Relaxed structures: R-3m Tl2O(0001) on R-3c Al2O3(0001)

7 cells of Tl2O(0001) on 4 of Al2O3(0001), with [5-4-10] along [1-210]; the film is strained by +2.2% and +2.2% in the plane and −1.6% along its normal. The learned potential PET-MAD placed the film on the substrate, for up to three pairs of terminations. DFT then relaxed up to 6 Å on each side of the interface, with the rest of the substrate held and the rest of the film rigid, and the same atoms of each slab alone.

The interface (64 Al, 124 O and 56 Tl atoms), relaxed in r2SCAN+rVV10:
244
Lattice="9.4981 0 0 -4.7491 8.2256 0 0 0 53.76" pbc="T T F"
Al 0.001 2.742 6.856
Al 4.75 2.742 6.856
Al -2.374 6.855 6.856
Al 2.375 6.855 6.856
O 3.249 0.062 7.049
O 7.998 0.062 7.049
O 0.804 1.268 7.049
O 5.553 1.268 7.049
O 3.071 2.781 7.048
O 7.82 2.781 7.048
O 0.875 4.175 7.049
O 5.624 4.175 7.049
O -1.571 5.381 7.049
O 3.178 5.381 7.049
O 0.697 6.894 7.048
O 5.446 6.894 7.048
Al 2.375 1.37 7.931
Al 7.124 1.37 7.931
Al 0 5.483 7.931
Al 4.749 5.483 7.931
Al 0 0 8.195
Al 4.749 0 8.195
Al -2.374 4.112 8.195
Al 2.375 4.112 8.195
O 1.637 0.089 9.195
O 6.386 0.089 9.195
O 3.853 1.371 9.196
O 8.602 1.371 9.196
O 1.634 2.649 9.195
O 6.383 2.649 9.195
O -0.737 4.202 9.195
O 4.012 4.202 9.195
O 1.478 5.484 9.196
O 6.227 5.484 9.196
O -0.74 6.762 9.195
O 4.009 6.762 9.195
Al 0 2.741 10.07
Al 4.749 2.741 10.07
Al -2.375 6.854 10.07
Al 2.375 6.854 10.07
Al 2.374 1.371 10.527
Al 7.123 1.371 10.527
Al 0 5.484 10.527
Al 4.749 5.484 10.527
O 0.727 1.482 11.373
O 5.476 1.482 11.373
O -1.454 2.742 11.373
O 3.295 2.742 11.373
O 0.727 4.001 11.373
O 5.476 4.001 11.373
O -1.647 5.595 11.373
O 3.102 5.595 11.373
O -3.829 6.855 11.373
O 0.92 6.855 11.373
O -1.647 8.114 11.373
O 3.102 8.114 11.373
Al 0 0 12.21
Al 4.749 0 12.21
Al -2.375 4.113 12.21
Al 2.375 4.113 12.21
Al 0 2.742 12.693
Al 4.749 2.742 12.693
Al -2.375 6.855 12.693
Al 2.374 6.855 12.693
O 1.454 0 13.531
O 6.203 0 13.531
O -0.727 1.26 13.531
O 4.022 1.26 13.531
O 1.647 2.853 13.531
O 6.396 2.853 13.531
O -0.92 4.113 13.531
O 3.829 4.113 13.531
O -3.102 5.372 13.531
O 1.647 5.372 13.531
O -0.727 6.966 13.531
O 4.022 6.966 13.531
Al 2.374 1.371 14.369
Al 7.124 1.371 14.369
Al 0 5.484 14.369
Al 4.749 5.484 14.369
Al 0 0 14.852
Al 4.749 0 14.852
Al -2.375 4.113 14.852
Al 2.375 4.113 14.852
O 3.102 0.111 15.69
O 7.851 0.111 15.69
O 0.92 1.371 15.69
O 5.669 1.371 15.69
O 3.102 2.631 15.69
O 7.851 2.631 15.69
O 0.727 4.224 15.69
O 5.476 4.224 15.69
O -1.454 5.484 15.69
O 3.295 5.484 15.69
O 0.727 6.743 15.69
O 5.476 6.743 15.69
Al 0 2.742 16.528
Al 4.749 2.742 16.528
Al -2.375 6.855 16.528
Al 2.374 6.855 16.528
Al 2.374 1.371 17.011
Al 7.124 1.371 17.011
Al 0 5.484 17.011
Al 4.749 5.484 17.011
O -0.727 1.482 17.849
O 4.022 1.482 17.849
O 1.454 2.742 17.849
O 6.203 2.742 17.849
O -0.727 4.001 17.849
O 4.022 4.001 17.849
O -3.102 5.595 17.849
O 1.647 5.595 17.849
O -0.92 6.855 17.849
O 3.829 6.855 17.849
O -3.102 8.114 17.849
O 1.647 8.114 17.849
Al 4.736 0.027 18.705
Al -2.375 4.113 18.697
Al 2.357 4.088 18.706
Al -4.719 8.223 18.705
Al 2.374 6.855 19.048
Al -0.008 2.739 19.183
Al 4.75 2.751 19.183
Al -2.367 6.849 19.183
O 3.299 0.011 20.022
O 0.734 1.25 20.022
O 5.485 1.272 20.014
O 7.845 2.828 20.018
O 3.09 2.852 20.023
O 0.905 4.114 20.014
O 5.65 4.132 20.018
O -1.622 5.379 20.018
O 5.482 6.952 20.014
O 3.085 5.479 20.088
O 0.828 6.928 20.087
O 3.211 8.158 20.088
Al 2.375 1.371 21.061
Al 7.111 1.402 21.059
Al -0.02 5.458 21.06
Al 4.782 5.479 21.06
Al 4.732 0.043 21.321
Al -2.375 4.113 21.294
Al 2.346 4.077 21.321
Al -4.704 8.22 21.321
Al 2.374 6.854 21.619
O 8.639 1.305 22.145
O 3.934 4.204 22.144
O -0.7 6.829 22.144
O 1.612 0.061 22.2
O 6.331 0.085 22.157
O 3.891 1.366 22.2
O 1.621 2.687 22.201
O 6.414 2.709 22.177
O -0.805 4.2 22.179
O 1.51 5.441 22.157
O 6.263 5.429 22.179
O 4.031 6.813 22.157
Al -0.049 2.728 22.628
Al 4.762 2.791 22.627
Al -2.338 6.819 22.627
Tl 5.732 0.198 24.882
Tl 1.71 4.864 24.891
Tl 4.434 7.281 24.883
Tl 2.375 1.372 25.16
Tl -0.931 2.589 25.234
Tl 5.081 3.624 25.227
Tl -1.775 6.132 25.23
O 2.379 6.859 26.246
O 6.698 2.281 26.49
O -0.571 4.67 26.485
O 5.74 5.404 26.474
O 0.309 1.235 26.798
O 3.282 3.241 26.785
O -1.219 7.886 26.791
Tl 7.752 0.536 27.975
Tl 3.709 5.362 27.971
Tl 0.406 6.457 27.976
Tl 4.475 1.658 28.119
Tl 1.085 3.058 28.125
Tl -2.38 4.124 28.102
Tl -3.187 7.647 28.124
Tl 0.346 1.023 31.323
Tl 6.452 2.198 31.323
Tl 3.059 3.373 31.323
Tl -0.333 4.548 31.323
Tl 5.773 5.723 31.323
Tl 2.381 6.899 31.323
Tl -1.011 8.074 31.323
O 7.81 0.631 32.81
O 4.418 1.806 32.81
O 1.026 2.981 32.81
O -2.367 4.156 32.81
O 3.739 5.331 32.81
O 0.347 6.506 32.81
O -3.045 7.681 32.81
Tl 5.772 0.238 34.294
Tl 2.38 1.413 34.294
Tl -1.012 2.588 34.294
Tl 5.094 3.763 34.294
Tl 1.702 4.938 34.294
Tl -1.69 6.113 34.294
Tl 4.416 7.288 34.294
Tl 0.346 1.023 37.594
Tl 6.452 2.198 37.594
Tl 3.059 3.373 37.594
Tl -0.333 4.548 37.594
Tl 5.773 5.723 37.594
Tl 2.381 6.898 37.594
Tl -1.011 8.074 37.594
O 7.81 0.631 39.076
O 4.417 1.806 39.076
O 1.025 2.982 39.076
O -2.367 4.157 39.076
O 3.739 5.332 39.076
O 0.347 6.507 39.076
O -3.045 7.682 39.076
Tl 5.772 0.237 40.564
Tl 2.38 1.413 40.564
Tl -1.012 2.588 40.564
Tl 5.094 3.763 40.564
Tl 1.702 4.938 40.564
Tl -1.69 6.113 40.564
Tl 4.416 7.288 40.564
Tl 7.812 0.628 43.859
Tl 4.42 1.803 43.859
Tl 1.028 2.978 43.859
Tl -2.364 4.154 43.859
Tl 3.742 5.329 43.859
Tl 0.349 6.504 43.859
Tl -3.043 7.679 43.859
O 5.771 0.241 45.344
O 2.379 1.416 45.344
O -1.013 2.591 45.344
O 5.092 3.767 45.344
O 1.7 4.942 45.344
O -1.692 6.117 45.344
O 4.414 7.292 45.344
Tl 0.347 1.02 46.831
Tl 6.453 2.195 46.831
Tl 3.061 3.37 46.831
Tl -0.332 4.545 46.831
Tl 5.774 5.721 46.831
Tl 2.382 6.896 46.831
Tl -1.01 8.071 46.831

The strained slab of R-3m Tl2O(0001) alone (28 O and 56 Tl atoms), relaxed in r2SCAN+rVV10:
84
Lattice="9.4981 0 0 -4.7491 8.2256 0 0 0 35.84" pbc="T T F"
Tl 5.775 0.207 7.04
Tl 2.383 1.382 7.036
Tl -1.012 2.558 7.036
Tl 5.095 3.733 7.035
Tl 1.704 4.907 7.034
Tl -1.689 6.082 7.038
Tl 4.417 7.258 7.038
O 0.343 0.994 8.517
O 6.447 2.168 8.517
O 3.056 3.342 8.519
O -0.337 4.516 8.52
O 5.768 5.69 8.518
O 2.377 6.864 8.521
O -1.016 8.042 8.516
Tl 7.81 0.6 10.002
Tl 4.42 1.775 10.001
Tl 1.028 2.95 10.005
Tl -2.365 4.126 10.003
Tl 3.742 5.301 10.005
Tl 0.351 6.475 10.002
Tl -3.043 7.651 10.002
Tl 0.349 0.994 13.299
Tl 6.455 2.169 13.299
Tl 3.063 3.344 13.299
Tl -0.329 4.519 13.299
Tl 5.776 5.694 13.299
Tl 2.384 6.87 13.299
Tl -1.008 8.045 13.299
O 7.813 0.602 14.786
O 4.421 1.777 14.786
O 1.029 2.952 14.786
O -2.363 4.127 14.786
O 3.743 5.302 14.786
O 0.35 6.477 14.786
O -3.042 7.652 14.786
Tl 5.776 0.209 16.269
Tl 2.384 1.384 16.269
Tl -1.009 2.559 16.269
Tl 5.097 3.734 16.269
Tl 1.705 4.909 16.269
Tl -1.687 6.084 16.269
Tl 4.419 7.259 16.269
Tl 0.349 0.994 19.569
Tl 6.455 2.169 19.569
Tl 3.063 3.344 19.569
Tl -0.33 4.519 19.569
Tl 5.776 5.694 19.569
Tl 2.384 6.869 19.569
Tl -1.008 8.044 19.569
O 7.813 0.602 21.052
O 4.421 1.777 21.052
O 1.028 2.952 21.052
O -2.364 4.127 21.052
O 3.742 5.302 21.052
O 0.35 6.478 21.052
O -3.042 7.653 21.052
Tl 5.776 0.208 22.54
Tl 2.384 1.383 22.54
Tl -1.009 2.559 22.54
Tl 5.097 3.734 22.54
Tl 1.705 4.909 22.54
Tl -1.687 6.084 22.54
Tl 4.419 7.259 22.54
Tl 7.816 0.599 25.835
Tl 4.423 1.774 25.835
Tl 1.031 2.949 25.835
Tl -2.361 4.124 25.835
Tl 3.745 5.299 25.835
Tl 0.353 6.475 25.835
Tl -3.04 7.65 25.835
O 5.774 0.212 27.32
O 2.382 1.387 27.32
O -1.01 2.562 27.32
O 5.096 3.737 27.32
O 1.704 4.912 27.32
O -1.689 6.088 27.32
O 4.417 7.263 27.32
Tl 0.35 0.991 28.806
Tl 6.456 2.166 28.806
Tl 3.064 3.341 28.806
Tl -0.328 4.516 28.806
Tl 5.778 5.691 28.806
Tl 2.385 6.867 28.806
Tl -1.007 8.042 28.806

The interface (64 Al, 124 O and 56 Tl atoms), relaxed in r2SCAN+rVV10:
244
Lattice="9.4981 0 0 -4.7491 8.2256 0 0 0 53.76" pbc="T T F"
Al 0.001 2.742 6.786
Al 4.75 2.742 6.786
Al -2.374 6.855 6.786
Al 2.375 6.855 6.786
O 3.249 0.062 6.978
O 7.998 0.062 6.978
O 0.804 1.268 6.979
O 5.553 1.268 6.979
O 3.071 2.781 6.978
O 7.82 2.781 6.978
O 0.875 4.175 6.978
O 5.624 4.175 6.978
O -1.571 5.381 6.979
O 3.178 5.381 6.979
O 0.697 6.894 6.978
O 5.446 6.894 6.978
Al 2.375 1.37 7.861
Al 7.124 1.37 7.861
Al 0 5.483 7.861
Al 4.749 5.483 7.861
Al 0 0 8.125
Al 4.749 0 8.125
Al -2.374 4.112 8.125
Al 2.375 4.112 8.125
O 1.637 0.089 9.125
O 6.386 0.089 9.125
O 3.853 1.371 9.126
O 8.602 1.371 9.126
O 1.634 2.649 9.125
O 6.383 2.649 9.125
O -0.737 4.202 9.125
O 4.012 4.202 9.125
O 1.478 5.484 9.126
O 6.227 5.484 9.126
O -0.74 6.762 9.125
O 4.009 6.762 9.125
Al 0 2.741 10
Al 4.749 2.741 10
Al -2.375 6.854 10
Al 2.375 6.854 10
Al 2.374 1.371 10.457
Al 7.123 1.371 10.457
Al 0 5.484 10.457
Al 4.749 5.484 10.457
O 0.727 1.482 11.302
O 5.476 1.482 11.302
O -1.454 2.742 11.302
O 3.295 2.742 11.302
O 0.727 4.001 11.302
O 5.476 4.001 11.302
O -1.647 5.595 11.302
O 3.102 5.595 11.302
O -3.829 6.855 11.302
O 0.92 6.855 11.302
O -1.647 8.114 11.302
O 3.102 8.114 11.302
Al 0 0 12.14
Al 4.749 0 12.14
Al -2.375 4.113 12.14
Al 2.375 4.113 12.14
Al 0 2.742 12.623
Al 4.749 2.742 12.623
Al -2.375 6.855 12.623
Al 2.374 6.855 12.623
O 1.454 0 13.461
O 6.203 0 13.461
O -0.727 1.26 13.461
O 4.022 1.26 13.461
O 1.647 2.853 13.461
O 6.396 2.853 13.461
O -0.92 4.113 13.461
O 3.829 4.113 13.461
O -3.102 5.372 13.461
O 1.647 5.372 13.461
O -0.727 6.966 13.461
O 4.022 6.966 13.461
Al 2.374 1.371 14.299
Al 7.124 1.371 14.299
Al 0 5.484 14.299
Al 4.749 5.484 14.299
Al 0 0 14.782
Al 4.749 0 14.782
Al -2.375 4.113 14.782
Al 2.375 4.113 14.782
O 3.102 0.111 15.62
O 7.851 0.111 15.62
O 0.92 1.371 15.62
O 5.669 1.371 15.62
O 3.102 2.631 15.62
O 7.851 2.631 15.62
O 0.727 4.224 15.62
O 5.476 4.224 15.62
O -1.454 5.484 15.62
O 3.295 5.484 15.62
O 0.727 6.743 15.62
O 5.476 6.743 15.62
Al 0 2.742 16.458
Al 4.749 2.742 16.458
Al -2.375 6.855 16.458
Al 2.374 6.855 16.458
Al 2.374 1.371 16.941
Al 7.124 1.371 16.941
Al 0 5.484 16.941
Al 4.749 5.484 16.941
O -0.727 1.482 17.779
O 4.022 1.482 17.779
O 1.454 2.742 17.779
O 6.203 2.742 17.779
O -0.727 4.001 17.779
O 4.022 4.001 17.779
O -3.102 5.595 17.779
O 1.647 5.595 17.779
O -0.92 6.855 17.779
O 3.829 6.855 17.779
O -3.102 8.114 17.779
O 1.647 8.114 17.779
Al 4.749 0 18.628
Al -2.387 4.14 18.635
Al 2.405 4.11 18.635
Al 4.732 8.201 18.635
Al 0 2.742 18.977
Al 4.756 2.736 19.113
Al -2.373 6.864 19.113
Al 2.366 6.851 19.113
O 3.276 0.019 19.949
O 8.029 0.002 19.944
O 5.503 1.266 19.949
O 3.108 2.84 19.944
O -1.639 5.384 19.944
O 0.721 6.94 19.949
O 0.711 1.366 20.018
O -1.547 2.815 20.017
O 0.837 4.045 20.018
O 5.674 4.124 19.952
O 3.109 5.362 19.952
O 5.464 6.965 19.952
Al 7.104 1.345 20.991
Al 2.408 1.367 20.991
Al -0.013 5.515 20.99
Al 4.749 5.484 20.99
Al 4.75 0 21.225
Al 2.42 4.107 21.251
Al -2.392 4.155 21.251
Al 4.721 8.189 21.251
Al 0 2.742 21.548
O 1.56 0.091 22.073
O 6.32 0.086 22.11
O 3.889 1.317 22.11
O 8.635 1.328 22.087
O 1.656 2.701 22.087
O 6.423 2.716 22.073
O -0.792 4.197 22.087
O 3.987 4.175 22.13
O 1.516 5.418 22.074
O 6.264 5.478 22.13
O -0.71 6.822 22.108
O 3.997 6.799 22.131
Al 4.785 2.708 22.558
Al 2.327 6.84 22.559
Al -2.363 6.903 22.558
Tl 8.838 0.75 24.813
Tl 2.059 3.176 24.811
Tl -1.392 4.309 24.81
Tl 4.752 5.486 25.092
Tl 5.346 2.026 25.16
Tl 1.452 6.702 25.163
Tl -2.047 7.731 25.156
O 0.005 2.74 26.165
O 6.548 0.559 26.404
O 3.364 1.284 26.389
O -0.421 6.393 26.408
O 5.909 3.768 26.743
O 2.683 5.345 26.75
O -3.84 7.354 26.738
Tl 1.342 1.257 27.891
Tl 7.536 2.339 27.9
Tl 0.627 4.656 27.904
Tl 4.744 0.013 28.019
Tl 3.937 3.545 28.063
Tl -2.647 5.765 28.053
Tl 3.469 7.176 28.054
Tl 8.809 0.764 31.258
Tl 5.417 1.939 31.258
Tl 2.025 3.115 31.258
Tl -1.367 4.29 31.258
Tl 4.739 5.465 31.258
Tl 1.347 6.64 31.258
Tl -2.046 7.815 31.258
O 6.775 0.373 32.741
O 3.383 1.548 32.741
O -0.009 2.723 32.741
O 6.097 3.898 32.741
O 2.705 5.073 32.741
O -0.688 6.248 32.741
O -4.08 7.423 32.741
Tl 1.346 1.154 34.229
Tl 7.452 2.329 34.229
Tl 4.06 3.504 34.229
Tl 0.668 4.679 34.229
Tl -2.725 5.854 34.229
Tl 3.381 7.029 34.229
Tl -0.011 8.205 34.229
Tl 6.774 0.373 37.517
Tl 3.382 1.548 37.517
Tl -0.01 2.723 37.517
Tl 6.096 3.898 37.517
Tl 2.704 5.073 37.517
Tl -0.689 6.248 37.517
Tl -4.081 7.423 37.517
O 1.348 1.156 39.003
O 7.454 2.331 39.003
O 4.062 3.506 39.003
O 0.67 4.681 39.003
O -2.723 5.856 39.003
O 3.383 7.031 39.003
O -0.009 8.206 39.003
Tl 8.809 0.763 40.487
Tl 5.417 1.938 40.487
Tl 2.024 3.113 40.487
Tl -1.368 4.288 40.487
Tl 4.738 5.463 40.487
Tl 1.346 6.638 40.487
Tl -2.046 7.813 40.487
Tl 6.786 0.365 43.878
Tl 3.394 1.54 43.878
Tl 0.002 2.715 43.878
Tl 6.108 3.89 43.878
Tl 2.716 5.065 43.878
Tl -0.677 6.24 43.878
Tl -4.069 7.415 43.878
O 1.353 1.15 45.367
O 7.459 2.326 45.367
O 4.067 3.501 45.367
O 0.675 4.676 45.367
O -2.717 5.851 45.367
O 3.389 7.026 45.367
O -0.004 8.201 45.367
Tl 8.82 0.755 46.848
Tl 5.428 1.93 46.848
Tl 2.036 3.105 46.848
Tl -1.356 4.28 46.848
Tl 4.75 5.456 46.848
Tl 1.358 6.631 46.848
Tl -2.035 7.806 46.848

The strained slab of R-3m Tl2O(0001) alone (28 O and 56 Tl atoms), relaxed in r2SCAN+rVV10:
84
Lattice="9.4981 0 0 -4.7491 8.2256 0 0 0 35.84" pbc="T T F"
Tl 8.835 0.795 6.972
Tl 5.442 1.97 6.972
Tl 2.05 3.145 6.972
Tl -1.342 4.32 6.972
Tl 4.764 5.495 6.972
Tl 1.372 6.671 6.972
Tl -2.021 7.846 6.972
O 6.794 0.401 8.459
O 3.402 1.576 8.459
O 0.01 2.751 8.459
O 6.116 3.926 8.459
O 2.724 5.101 8.459
O -0.669 6.276 8.459
O -4.061 7.451 8.459
Tl 4.761 0.016 9.935
Tl 1.369 1.191 9.935
Tl 7.475 2.366 9.935
Tl 4.083 3.542 9.935
Tl 0.691 4.716 9.935
Tl -2.702 5.892 9.935
Tl 3.404 7.067 9.935
Tl 8.832 0.791 13.297
Tl 5.44 1.966 13.297
Tl 2.048 3.141 13.297
Tl -1.345 4.316 13.297
Tl 4.761 5.491 13.297
Tl 1.369 6.666 13.297
Tl -2.023 7.841 13.297
O 6.798 0.399 14.78
O 3.406 1.574 14.78
O 0.013 2.749 14.78
O 6.119 3.924 14.78
O 2.727 5.099 14.78
O -0.665 6.274 14.78
O -4.057 7.45 14.78
Tl 4.761 0.005 16.268
Tl 1.369 1.18 16.268
Tl 7.474 2.356 16.268
Tl 4.082 3.531 16.268
Tl 0.69 4.706 16.268
Tl -2.702 5.881 16.268
Tl 3.404 7.056 16.268
Tl 6.797 0.399 19.556
Tl 3.405 1.574 19.556
Tl 0.012 2.749 19.556
Tl 6.118 3.925 19.556
Tl 2.726 5.1 19.556
Tl -0.666 6.275 19.556
Tl -4.058 7.45 19.556
O 4.763 0.007 21.042
O 1.371 1.182 21.042
O 7.477 2.357 21.042
O 4.084 3.532 21.042
O 0.692 4.707 21.042
O -2.7 5.883 21.042
O 3.406 7.057 21.042
Tl 8.831 0.789 22.526
Tl 5.439 1.964 22.526
Tl 2.047 3.139 22.526
Tl -1.345 4.314 22.526
Tl 4.761 5.489 22.526
Tl 1.369 6.664 22.526
Tl -2.024 7.84 22.526
Tl 6.809 0.391 25.917
Tl 3.417 1.566 25.917
Tl 0.024 2.741 25.917
Tl 6.13 3.917 25.917
Tl 2.738 5.092 25.917
Tl -0.654 6.267 25.917
Tl -4.046 7.442 25.917
O 4.768 0.002 27.406
O 1.376 1.177 27.406
O 7.482 2.352 27.406
O 4.09 3.527 27.406
O 0.697 4.702 27.406
O -2.695 5.877 27.406
O 3.411 7.052 27.406
Tl 8.843 0.782 28.887
Tl 5.451 1.957 28.887
Tl 2.059 3.132 28.887
Tl -1.334 4.307 28.887
Tl 4.772 5.482 28.887
Tl 1.38 6.657 28.887
Tl -2.012 7.832 28.887
